Relaxed structures from a DFT study of Te on Sb's site at the intrinsic stacking fault on (111) in GaSb (F-43m)

They can include metastable forms and reference structures, such as a clean host or a free molecule. Learned potentials proposed many of the starting structures, and made any amorphous part.

A guest at one site (Ga96Sb95Te, charge +1), relaxed in r2SCAN:
192
Lattice="13.009 -7.5107 0 0 15.0215 0 0 0 28.3559" pbc="T T T"
Sb 6.506 -3.757 2.636
Sb 10.841 -3.755 2.635
Sb 0 0 2.634
Sb 4.337 -0.001 2.635
Sb 8.673 0 2.633
Sb 2.168 3.755 2.635
Sb 6.503 3.754 2.636
Sb 10.841 3.755 2.635
Sb 0 7.512 2.636
Sb 4.337 7.51 2.633
Sb 8.673 7.51 2.635
Sb 2.169 11.266 2.635
Ga 8.675 -5.008 3.517
Ga 2.169 -1.252 3.513
Ga 6.506 -1.252 3.513
Ga 10.841 -1.251 3.513
Ga 0.001 2.503 3.513
Ga 4.335 2.502 3.516
Ga 8.673 2.503 3.513
Ga 2.169 6.26 3.514
Ga 6.504 6.259 3.513
Ga 10.842 6.259 3.513
Ga 0.001 10.016 3.517
Ga 4.338 10.014 3.513
Sb 8.673 -5.007 6.175
Sb 2.171 -1.253 6.172
Sb 6.506 -1.252 6.17
Sb 10.84 -1.251 6.17
Sb 0 2.506 6.172
Sb 4.337 2.503 6.175
Sb 8.672 2.502 6.17
Sb 2.169 6.26 6.17
Sb 6.503 6.259 6.17
Sb 10.839 6.257 6.172
Sb 0 10.014 6.175
Sb 4.338 10.013 6.17
Ga 10.844 -6.261 7.048
Ga 4.341 -2.506 7.048
Ga 2.166 1.25 7.048
Ga 0.001 5.011 7.048
Ga 8.67 5.005 7.047
Ga 0.001 12.521 7.048
Ga 8.675 -2.503 7.053
Ga 6.506 1.25 7.053
Ga 10.84 1.252 7.053
Ga 4.336 5.008 7.053
Ga 2.17 8.763 7.053
Ga 6.505 8.761 7.053
Sb 10.82 -6.247 9.715
Sb 4.343 -2.508 9.703
Sb 8.669 -2.501 9.709
Sb 10.839 1.247 9.709
Sb 2.189 1.263 9.715
Sb 6.509 1.252 9.709
Sb 0 5.014 9.703
Sb 4.339 5.01 9.709
Sb 8.666 5.003 9.703
Sb 2.169 8.758 9.709
Sb 6.5 8.763 9.709
Sb 0 12.493 9.715
Ga 0.001 0 10.495
Ga 6.508 -3.757 10.6
Ga 10.843 -3.74 10.592
Ga 4.349 -0.009 10.591
Ga 8.673 0 10.603
Ga 10.828 3.749 10.592
Ga 2.167 3.77 10.592
Ga 6.502 3.753 10.6
Ga 0 7.514 10.6
Ga 4.337 7.511 10.603
Ga 8.661 7.502 10.592
Ga 2.183 11.259 10.591
Sb 6.508 -3.758 13.27
Sb 10.85 -3.736 13.262
Te -0.001 -0.001 13.276
Sb 4.348 -0.019 13.262
Sb 8.672 -0.001 13.273
Sb 2.158 3.775 13.262
Sb 6.501 3.753 13.27
Sb 10.818 3.753 13.262
Sb 0 7.514 13.27
Sb 4.336 7.51 13.273
Sb 8.66 7.492 13.262
Sb 2.19 11.264 13.262
Ga 10.753 -6.21 14.203
Ga 4.347 -2.511 14.187
Ga 8.667 -2.504 14.177
Ga 10.841 1.247 14.177
Ga 2.253 1.3 14.203
Ga 6.506 1.254 14.177
Ga -0.001 5.02 14.187
Ga 4.34 5.006 14.177
Ga 8.66 5 14.187
Ga 2.166 8.758 14.177
Ga 6.501 8.765 14.177
Ga -0.001 12.417 14.203
Sb 4.342 -2.506 16.847
Sb 8.673 -2.503 16.841
Sb 6.507 1.252 16.841
Sb 10.841 1.25 16.841
Sb 0.001 5.012 16.847
Sb 4.338 5.008 16.841
Sb 8.669 5.005 16.847
Sb 2.169 8.761 16.841
Sb 6.504 8.763 16.841
Sb 10.843 -6.259 16.857
Sb 2.168 1.251 16.857
Sb 0.001 12.519 16.857
Ga 6.511 -3.758 17.736
Ga 10.842 -3.745 17.734
Ga 0.001 0 17.74
Ga 4.347 -0.004 17.734
Ga 8.674 0 17.733
Ga 10.834 3.75 17.734
Ga 2.17 3.766 17.734
Ga 6.501 3.753 17.736
Ga 0.001 7.516 17.736
Ga 4.338 7.511 17.733
Ga 8.665 7.506 17.734
Ga 2.178 11.261 17.734
Sb 6.505 -3.756 20.384
Sb 10.84 -3.756 20.383
Sb 0 -0.001 20.388
Sb 4.337 0.001 20.383
Sb 8.673 0 20.382
Sb 2.17 3.755 20.383
Sb 6.505 3.755 20.384
Sb 10.842 3.754 20.383
Sb 0 7.511 20.384
Sb 4.337 7.51 20.382
Sb 8.673 7.511 20.383
Sb 2.168 11.265 20.383
Ga 8.672 -5.007 21.267
Ga 2.172 -1.254 21.266
Ga 6.506 -1.252 21.266
Ga 10.841 -1.251 21.266
Ga 0.001 2.507 21.266
Ga 4.338 2.504 21.267
Ga 8.673 2.503 21.266
Ga 2.169 6.26 21.266
Ga 6.504 6.259 21.266
Ga 10.839 6.257 21.266
Ga 0.001 10.013 21.267
Ga 4.338 10.013 21.266
Sb 8.673 -5.008 23.919
Sb 2.168 -1.252 23.919
Sb 6.505 -1.252 23.918
Sb 10.841 -1.253 23.918
Sb 0 2.503 23.919
Sb 4.337 2.503 23.919
Sb 8.673 2.503 23.918
Sb 2.169 6.258 23.918
Sb 6.505 6.259 23.918
Sb 10.841 6.259 23.919
Sb 0 10.014 23.919
Sb 4.336 10.014 23.918
Ga 10.841 -6.259 24.801
Ga 4.337 -2.504 24.801
Ga 8.673 -2.504 24.8
Ga 2.169 1.252 24.8
Ga 6.505 1.252 24.8
Ga 10.841 1.251 24.8
Ga 0.001 5.007 24.801
Ga 4.337 5.007 24.8
Ga 8.673 5.007 24.801
Ga 2.169 8.762 24.8
Ga 6.505 8.762 24.8
Ga 0.001 12.518 24.801
Sb 10.841 -6.259 27.454
Sb 4.337 -2.504 27.455
Sb 8.673 -2.504 27.454
Sb 2.168 1.251 27.454
Sb 6.505 1.251 27.454
Sb 10.841 1.252 27.454
Sb 0 5.007 27.455
Sb 4.336 5.007 27.454
Sb 8.673 5.007 27.455
Sb 2.168 8.762 27.454
Sb 6.505 8.762 27.454
Sb 0 12.518 27.454
Ga 6.506 -3.756 28.336
Ga 10.842 -3.756 28.335
Ga 0.001 0 28.334
Ga 4.337 0 28.335
Ga 8.673 0 28.334
Ga 2.169 3.755 28.335
Ga 6.504 3.755 28.336
Ga 10.842 3.755 28.335
Ga 0.001 7.512 28.336
Ga 4.337 7.511 28.334
Ga 8.673 7.511 28.335
Ga 2.169 11.266 28.335

A guest at one site (Ga96Sb95Te, charge +1), relaxed in r2SCAN:
192
Lattice="13.009 -7.5107 0 0 15.0215 0 0 0 28.3559" pbc="T T T"
Sb 6.505 -3.756 2.638
Sb 10.841 -3.755 2.636
Sb 0 0 2.637
Sb 4.336 0 2.637
Sb 8.673 0 2.638
Sb 2.168 3.755 2.637
Sb 6.505 3.755 2.636
Sb 10.841 3.755 2.638
Sb 0 7.511 2.638
Sb 4.336 7.511 2.638
Sb 8.672 7.51 2.638
Sb 2.168 11.266 2.636
Ga 8.674 -5.007 3.519
Ga 2.169 -1.252 3.518
Ga 6.505 -1.252 3.518
Ga 10.842 -1.252 3.519
Ga 0 2.504 3.518
Ga 4.337 2.504 3.518
Ga 8.673 2.503 3.519
Ga 2.169 6.259 3.518
Ga 6.504 6.259 3.519
Ga 10.841 6.259 3.518
Ga 0 10.015 3.519
Ga 4.337 10.015 3.519
Sb 8.673 -5.008 6.175
Sb 2.168 -1.253 6.174
Sb 6.505 -1.252 6.173
Sb 10.842 -1.252 6.175
Sb -0.001 2.504 6.174
Sb 4.337 2.504 6.174
Sb 8.672 2.503 6.175
Sb 2.168 6.259 6.173
Sb 6.504 6.259 6.175
Sb 10.841 6.259 6.173
Sb 0 10.015 6.175
Sb 4.336 10.015 6.175
Ga 2.169 1.252 7.05
Ga 10.842 -6.26 7.054
Ga 4.338 -2.502 7.054
Ga 8.673 -2.503 7.053
Ga 6.505 1.251 7.054
Ga 10.841 1.252 7.053
Ga 0.002 5.008 7.054
Ga 4.336 5.008 7.054
Ga 8.673 5.007 7.053
Ga 2.169 8.763 7.053
Ga 6.505 8.763 7.053
Ga 0 12.519 7.054
Sb 10.84 -6.259 9.711
Sb 4.337 -2.505 9.711
Sb 8.672 -2.503 9.708
Sb 2.168 1.252 9.709
Sb 6.505 1.251 9.711
Sb 10.841 1.252 9.709
Sb 0 5.008 9.711
Sb 4.337 5.008 9.711
Sb 8.674 5.008 9.708
Sb 2.168 8.761 9.708
Sb 6.504 8.762 9.709
Sb -0.001 12.517 9.711
Ga 6.506 -3.756 10.594
Ga 10.84 -3.754 10.59
Ga 0.002 0.001 10.591
Ga 4.336 0.001 10.591
Ga 8.674 0 10.594
Ga 2.169 3.754 10.591
Ga 6.506 3.756 10.59
Ga 10.84 3.755 10.594
Ga 0 7.512 10.594
Ga 4.337 7.512 10.594
Ga 8.672 7.51 10.594
Ga 2.169 11.265 10.59
Sb 6.508 -3.758 13.267
Sb 10.834 -3.752 13.262
Sb 4.357 -0.012 13.275
Sb 8.676 -0.002 13.267
Sb 2.168 3.779 13.275
Sb 6.51 3.759 13.262
Sb 10.837 3.752 13.267
Sb -0.001 7.515 13.267
Sb 4.337 7.515 13.267
Sb 8.668 7.509 13.267
Sb 12.988 7.499 13.275
Sb 2.168 11.259 13.262
Ga 2.167 1.251 14.06
Ga 10.827 -6.251 14.155
Ga 8.669 -2.502 14.163
Ga 12.994 -2.498 14.155
Ga 6.516 1.26 14.155
Ga 10.84 1.251 14.163
Ga 4.349 5.013 14.155
Ga 8.675 5.008 14.163
Ga 2.167 8.758 14.163
Ga 6.504 8.762 14.163
Ga 0 12.502 14.155
Ga 4.334 12.502 14.155
Sb 10.828 -6.241 16.823
Sb 8.67 -2.501 16.832
Sb 12.988 -2.501 16.823
Te 2.169 1.252 16.836
Sb 6.518 1.27 16.823
Sb 10.842 1.252 16.832
Sb 4.359 5.01 16.823
Sb 8.676 5.009 16.832
Sb 2.169 8.759 16.832
Sb 6.505 8.763 16.832
Sb 0.009 12.498 16.823
Sb 4.328 12.498 16.823
Ga 6.511 -3.757 17.733
Ga 10.831 -3.748 17.743
Ga 8.678 -0.003 17.733
Ga 6.516 3.762 17.743
Ga 10.837 3.754 17.733
Ga 0.002 7.517 17.733
Ga 4.337 7.516 17.733
Ga 8.67 7.508 17.733
Ga 2.169 11.254 17.743
Ga 4.425 -0.05 17.761
Ga 2.169 3.857 17.761
Ga 12.923 7.461 17.76
Sb 10.833 -3.751 20.388
Sb 0.007 0.004 20.4
Sb 4.329 0.004 20.4
Sb 8.673 0.002 20.381
Sb 13.007 -0.001 20.382
Sb 2.168 3.747 20.4
Sb 6.512 3.759 20.388
Sb 10.843 3.754 20.382
Sb 4.339 7.51 20.382
Sb 8.672 7.513 20.382
Sb 2.168 11.257 20.388
Sb 6.503 11.264 20.382
Ga 12.996 -4.999 21.276
Ga 6.512 -1.256 21.266
Ga 10.84 -1.248 21.272
Ga 4.35 2.511 21.276
Ga 8.677 2.503 21.272
Ga 13.007 2.501 21.272
Ga 2.169 6.267 21.266
Ga 6.506 6.263 21.272
Ga 10.834 6.255 21.266
Ga 4.339 10.011 21.272
Ga 8.669 10.014 21.272
Ga 2.169 13.754 21.276
Sb 8.671 -5.007 23.923
Sb 2.168 -1.253 23.925
Sb 6.502 -1.251 23.919
Sb 10.84 -1.251 23.923
Sb -0.001 2.504 23.925
Sb 4.337 2.504 23.925
Sb 8.674 2.504 23.923
Sb 2.168 6.256 23.919
Sb 6.506 6.26 23.923
Sb 10.843 6.26 23.919
Sb 0 10.013 23.923
Sb 4.337 10.013 23.923
Ga 10.839 -6.259 24.806
Ga 4.338 -2.505 24.806
Ga 8.672 -2.503 24.804
Ga 2.169 1.252 24.806
Ga 6.507 1.252 24.806
Ga 10.841 1.252 24.808
Ga -0.001 5.009 24.806
Ga 4.338 5.009 24.806
Ga 8.674 5.008 24.804
Ga 2.169 8.761 24.804
Ga 6.505 8.763 24.808
Ga -0.001 12.516 24.806
Sb 10.841 -6.259 27.458
Sb 4.337 -2.504 27.458
Sb 8.671 -2.503 27.456
Sb 2.168 1.252 27.458
Sb 6.505 1.251 27.458
Sb 10.841 1.252 27.459
Sb 0 5.007 27.458
Sb 4.336 5.007 27.458
Sb 8.674 5.008 27.456
Sb 2.168 8.761 27.456
Sb 6.504 8.762 27.459
Sb 0 12.518 27.458
Ga 6.505 -3.755 28.34
Ga 10.84 -3.755 28.338
Ga 0 0 28.339
Ga 4.337 0 28.339
Ga 8.673 0 28.34
Ga 2.169 3.756 28.339
Ga 6.506 3.756 28.338
Ga 10.841 3.755 28.34
Ga 0 7.511 28.34
Ga 4.337 7.511 28.34
Ga 8.673 7.511 28.34
Ga 2.169 11.265 28.338

A guest at one site (Ga96Sb95Te, charge +1), relaxed in r2SCAN:
192
Lattice="13.009 -7.5107 0 0 15.0215 0 0 0 28.3559" pbc="T T T"
Sb 6.505 -3.756 2.631
Sb 10.841 -3.755 2.636
Sb 4.339 -0.001 2.631
Sb 8.674 0 2.631
Sb 2.168 3.758 2.631
Sb 6.505 3.755 2.636
Sb 10.84 3.754 2.631
Sb -0.001 7.512 2.631
Sb 4.337 7.512 2.631
Sb 8.671 7.511 2.631
Sb 13.007 7.51 2.631
Sb 2.168 11.266 2.636
Ga 8.673 -5.008 3.513
Ga 6.508 -1.253 3.51
Ga 10.842 -1.251 3.513
Ga 2.169 -1.248 3.508
Ga 0.004 2.502 3.508
Ga 4.334 2.502 3.507
Ga 8.673 2.502 3.513
Ga 2.169 6.263 3.509
Ga 6.504 6.26 3.513
Ga 10.838 6.258 3.51
Ga -0.001 10.015 3.513
Ga 4.338 10.015 3.513
Sb 8.669 -5.006 6.171
Sb 12.989 -4.995 6.174
Sb 6.511 -1.256 6.168
Sb 10.838 -1.249 6.171
Sb 4.356 2.515 6.174
Sb 8.677 2.504 6.171
Sb 13.008 2.5 6.171
Sb 2.168 6.267 6.168
Sb 6.507 6.262 6.171
Sb 10.834 6.255 6.168
Sb 4.338 10.011 6.171
Sb 2.168 13.747 6.174
Ga 4.351 -2.509 7.05
Ga 6.516 1.243 7.05
Ga 2.169 1.252 6.953
Ga 0.003 5.022 7.05
Ga 4.335 5.022 7.05
Ga 12.996 5.002 7.05
Ga 10.83 8.754 7.05
Ga 8.678 -2.506 7.059
Ga 10.841 1.252 7.061
Ga 8.669 5.005 7.059
Ga 2.169 8.768 7.059
Ga 6.505 8.763 7.061
Sb 10.828 -6.242 9.704
Sb 8.669 -2.501 9.712
Sb 12.988 -2.501 9.704
Te 2.168 1.252 9.715
Sb 6.517 1.269 9.704
Sb 10.841 1.252 9.715
Sb 4.357 5.009 9.704
Sb 8.676 5.009 9.712
Sb 2.168 8.758 9.712
Sb 6.505 8.762 9.715
Sb 0.008 12.499 9.704
Sb 4.328 12.498 9.704
Ga 6.509 -3.756 10.616
Ga 10.83 -3.749 10.623
Ga 4.422 -0.049 10.643
Ga 8.676 -0.003 10.615
Ga 6.516 3.762 10.623
Ga 10.837 3.755 10.616
Ga 2.168 3.854 10.643
Ga 0.002 7.515 10.616
Ga 4.335 7.515 10.615
Ga 8.67 7.507 10.616
Ga 12.925 7.462 10.643
Ga 2.168 11.253 10.623
Sb 6.505 -3.757 13.28
Sb 10.836 -3.753 13.284
Sb 0.001 0 13.297
Sb 4.334 0 13.297
Sb 8.673 -0.001 13.28
Sb 2.168 3.754 13.297
Sb 6.508 3.757 13.284
Sb 10.839 3.754 13.28
Sb -0.001 7.512 13.28
Sb 4.336 7.512 13.28
Sb 8.671 7.51 13.28
Sb 2.168 11.261 13.284
Ga 8.668 -2.502 14.179
Ga 12.999 -2.499 14.177
Ga 2.167 1.251 14.184
Ga 6.513 1.256 14.177
Ga 10.839 1.251 14.176
Ga 4.344 5.012 14.177
Ga 8.675 5.009 14.179
Ga 13.007 4.996 14.177
Ga 2.167 8.757 14.179
Ga 6.503 8.762 14.176
Ga 10.83 8.767 14.177
Ga 4.336 12.507 14.177
Sb 10.841 -6.259 16.842
Sb 4.338 -2.504 16.842
Sb 8.673 -2.503 16.843
Sb 2.169 1.252 16.847
Sb 6.506 1.252 16.842
Sb 10.842 1.252 16.841
Sb 0.001 5.008 16.842
Sb 4.337 5.008 16.842
Sb 8.674 5.008 16.843
Sb 2.169 8.762 16.843
Sb 6.505 8.763 16.841
Sb 0 12.518 16.842
Ga 6.507 -3.755 17.73
Ga 10.842 -3.754 17.729
Ga 4.341 -0.001 17.73
Ga 8.675 0.001 17.73
Ga 2.169 3.759 17.73
Ga 6.506 3.756 17.729
Ga 10.841 3.755 17.73
Ga 0.001 7.513 17.73
Ga 4.338 7.513 17.73
Ga 8.673 7.511 17.73
Ga 13.007 7.51 17.73
Ga 2.17 11.266 17.729
Sb 6.504 -3.755 20.38
Sb 10.841 -3.755 20.379
Sb 0 0 20.38
Sb 4.336 0 20.38
Sb 8.672 0 20.38
Sb 2.168 3.755 20.38
Sb 6.505 3.755 20.379
Sb 10.841 3.755 20.38
Sb 0 7.51 20.38
Sb 4.337 7.51 20.38
Sb 8.673 7.511 20.38
Sb 2.168 11.266 20.379
Ga 8.673 -5.007 21.261
Ga 2.169 -1.252 21.261
Ga 6.505 -1.252 21.261
Ga 10.841 -1.252 21.261
Ga 0 2.504 21.261
Ga 4.337 2.504 21.26
Ga 8.673 2.504 21.261
Ga 2.169 6.26 21.261
Ga 6.505 6.259 21.261
Ga 10.841 6.259 21.262
Ga 0.001 10.014 21.261
Ga 4.337 10.014 21.261
Sb 8.673 -5.007 23.915
Sb 2.168 -1.252 23.915
Sb 6.505 -1.252 23.916
Sb 10.841 -1.252 23.915
Sb 0 2.504 23.915
Sb 4.336 2.504 23.915
Sb 8.673 2.504 23.915
Sb 2.168 6.259 23.916
Sb 6.505 6.259 23.915
Sb 10.841 6.259 23.916
Sb 0 10.014 23.915
Sb 4.336 10.014 23.915
Ga 10.841 -6.259 24.796
Ga 4.337 -2.503 24.796
Ga 8.674 -2.504 24.797
Ga 2.169 1.252 24.795
Ga 6.505 1.252 24.796
Ga 10.841 1.252 24.795
Ga 0 5.007 24.796
Ga 4.337 5.007 24.796
Ga 8.672 5.007 24.797
Ga 2.169 8.764 24.797
Ga 6.505 8.763 24.795
Ga 0.001 12.518 24.796
Sb 10.84 -6.259 27.451
Sb 4.337 -2.504 27.451
Sb 8.674 -2.504 27.453
Sb 2.168 1.252 27.45
Sb 6.505 1.252 27.451
Sb 10.841 1.252 27.45
Sb 0 5.008 27.451
Sb 4.336 5.008 27.451
Sb 8.671 5.007 27.453
Sb 2.168 8.764 27.453
Sb 6.504 8.763 27.45
Sb 0 12.518 27.451
Ga 6.505 -3.756 28.331
Ga 10.843 -3.756 28.333
Ga 0.001 0 28.329
Ga 4.337 0 28.329
Ga 8.674 0 28.331
Ga 2.169 3.755 28.329
Ga 6.503 3.755 28.333
Ga 10.841 3.755 28.331
Ga 0 7.512 28.331
Ga 4.337 7.512 28.331
Ga 8.672 7.511 28.331
Ga 2.169 11.268 28.333

A guest at one site (Ga96Sb95Te, charge +1), relaxed in r2SCAN:
192
Lattice="13.009 -7.5107 0 0 15.0215 0 0 0 28.3559" pbc="T T T"
Sb 6.501 -3.753 2.635
Sb 10.82 -3.751 2.626
Te 0 0.001 2.639
Sb 4.349 0.016 2.626
Sb 8.673 0.001 2.636
Sb 10.848 3.737 2.626
Sb 2.188 3.759 2.626
Sb 6.507 3.758 2.635
Sb 0 7.508 2.635
Sb 4.336 7.511 2.636
Sb 8.66 7.527 2.626
Sb 2.161 11.248 2.626
Ga 8.663 -5 3.54
Ga 6.509 -1.254 3.533
Ga 10.842 -1.246 3.533
Ga 4.347 2.51 3.54
Ga 8.668 2.503 3.533
Ga 2.167 6.265 3.533
Ga 6.501 6.256 3.533
Ga 0 10.003 3.54
Ga 4.342 10.014 3.533
Ga 2.254 -1.301 3.562
Ga 0 2.604 3.562
Ga 10.755 6.21 3.562
Sb 8.666 -5.003 6.188
Sb 10.839 -1.252 6.184
Sb 2.161 -1.247 6.203
Sb 6.505 -1.249 6.184
Sb 0 2.495 6.203
Sb 4.343 2.508 6.188
Sb 8.674 2.502 6.184
Sb 2.17 6.259 6.184
Sb 6.504 6.262 6.184
Sb 10.848 6.264 6.203
Sb 0 10.007 6.188
Sb 4.335 10.013 6.184
Ga 10.827 -6.25 7.079
Ga 4.343 -2.507 7.069
Ga 8.672 -2.5 7.074
Ga 2.182 1.26 7.078
Ga 6.508 1.252 7.074
Ga 10.839 1.25 7.074
Ga 0 5.016 7.069
Ga 4.338 5.011 7.074
Ga 8.666 5.004 7.069
Ga 2.171 8.761 7.074
Ga 6.502 8.763 7.074
Ga 0 12.503 7.079
Sb 10.84 -6.258 9.726
Sb 4.334 -2.502 9.72
Sb 8.671 -2.502 9.723
Sb 2.169 1.253 9.726
Sb 6.505 1.253 9.723
Sb 10.84 1.251 9.723
Sb 0 5.005 9.72
Sb 4.337 5.008 9.723
Sb 8.674 5.009 9.72
Sb 2.168 8.762 9.723
Sb 6.503 8.763 9.723
Sb 0 12.517 9.726
Ga 6.504 -3.754 10.608
Ga 10.84 -3.753 10.611
Ga 0 0.001 10.611
Ga 4.339 0.001 10.611
Ga 8.673 0.001 10.612
Ga 2.169 3.758 10.61
Ga 6.506 3.757 10.608
Ga 10.84 3.754 10.611
Ga 0 7.51 10.608
Ga 4.336 7.511 10.612
Ga 8.671 7.511 10.611
Ga 2.17 11.265 10.611
Sb 6.503 -3.755 13.276
Sb 10.84 -3.755 13.277
Sb -0.001 0 13.277
Sb 4.336 0 13.277
Sb 8.672 0 13.278
Sb 2.167 3.756 13.277
Sb 6.505 3.756 13.276
Sb 10.84 3.756 13.277
Sb -0.001 7.51 13.276
Sb 4.336 7.511 13.278
Sb 8.672 7.511 13.277
Sb 2.168 11.266 13.277
Ga 10.839 -6.259 14.167
Ga 4.335 -2.504 14.168
Ga 8.671 -2.504 14.167
Ga 13.008 -2.504 14.168
Ga 2.167 1.252 14.167
Ga 6.503 1.252 14.167
Ga 10.84 1.251 14.167
Ga 4.335 5.007 14.167
Ga 8.671 5.007 14.168
Ga 13.008 5.007 14.167
Ga 2.166 8.762 14.167
Ga 6.503 8.763 14.167
Sb 10.841 -6.258 16.834
Sb 4.338 -2.503 16.836
Sb 8.673 -2.502 16.834
Sb 2.169 1.253 16.834
Sb 6.505 1.253 16.834
Sb 10.842 1.253 16.834
Sb 0.001 5.009 16.836
Sb 4.337 5.008 16.834
Sb 8.673 5.008 16.836
Sb 2.169 8.764 16.834
Sb 6.505 8.764 16.834
Sb 0.001 12.519 16.834
Ga 6.507 -3.754 17.721
Ga 10.842 -3.754 17.719
Ga 0.001 0.002 17.718
Ga 4.338 0.002 17.719
Ga 8.674 0.002 17.718
Ga 2.17 3.757 17.719
Ga 6.505 3.757 17.721
Ga 10.842 3.757 17.719
Ga 0.001 7.514 17.721
Ga 4.338 7.512 17.718
Ga 8.674 7.513 17.719
Ga 2.169 11.268 17.719
Sb 6.506 -3.755 20.374
Sb 10.841 -3.754 20.373
Sb 0 0.001 20.372
Sb 4.337 0.001 20.373
Sb 8.673 0.001 20.371
Sb 2.168 3.757 20.373
Sb 6.503 3.756 20.374
Sb 10.84 3.756 20.373
Sb 0 7.513 20.374
Sb 4.336 7.512 20.371
Sb 8.672 7.512 20.373
Sb 2.168 11.267 20.373
Ga 2.168 -1.251 21.25
Ga 0 2.505 21.25
Ga 10.841 6.26 21.25
Ga 8.675 -5.007 21.254
Ga 6.506 -1.251 21.251
Ga 10.841 -1.25 21.251
Ga 4.335 2.504 21.254
Ga 8.673 2.504 21.251
Ga 2.169 6.261 21.251
Ga 6.504 6.26 21.251
Ga 0 10.017 21.254
Ga 4.337 10.015 21.251
Sb 8.673 -5.006 23.913
Sb 2.17 -1.252 23.909
Sb 6.506 -1.251 23.908
Sb 10.84 -1.249 23.908
Sb 0 2.507 23.908
Sb 4.336 2.504 23.913
Sb 8.672 2.503 23.908
Sb 2.169 6.261 23.908
Sb 6.503 6.26 23.908
Sb 10.839 6.259 23.909
Sb 0 10.016 23.913
Sb 4.337 10.014 23.908
Ga 10.845 -6.26 24.785
Ga 4.34 -2.504 24.786
Ga 8.674 -2.502 24.79
Ga 2.165 1.251 24.785
Ga 6.505 1.252 24.79
Ga 10.84 1.254 24.79
Ga 0 5.012 24.786
Ga 4.336 5.009 24.79
Ga 8.67 5.007 24.786
Ga 2.17 8.764 24.79
Ga 6.505 8.762 24.79
Ga 0 12.523 24.785
Sb 4.343 -2.507 27.444
Sb 8.67 -2.5 27.448
Sb 10.84 1.249 27.448
Sb 6.508 1.253 27.447
Sb 0 5.016 27.444
Sb 4.339 5.011 27.447
Sb 8.665 5.004 27.444
Sb 2.169 8.76 27.447
Sb 6.501 8.764 27.448
Sb 10.821 -6.247 27.451
Sb 2.188 1.264 27.451
Sb 0 12.496 27.452
Ga 0 0.001 28.232
Ga 6.509 -3.757 28.336
Ga 10.843 -3.74 28.326
Ga 4.348 -0.008 28.326
Ga 8.673 0.001 28.337
Ga 2.166 3.771 28.326
Ga 6.5 3.754 28.336
Ga 10.827 3.751 28.326
Ga 0 7.517 28.336
Ga 4.337 7.512 28.337
Ga 8.662 7.503 28.326
Ga 2.182 11.262 28.326
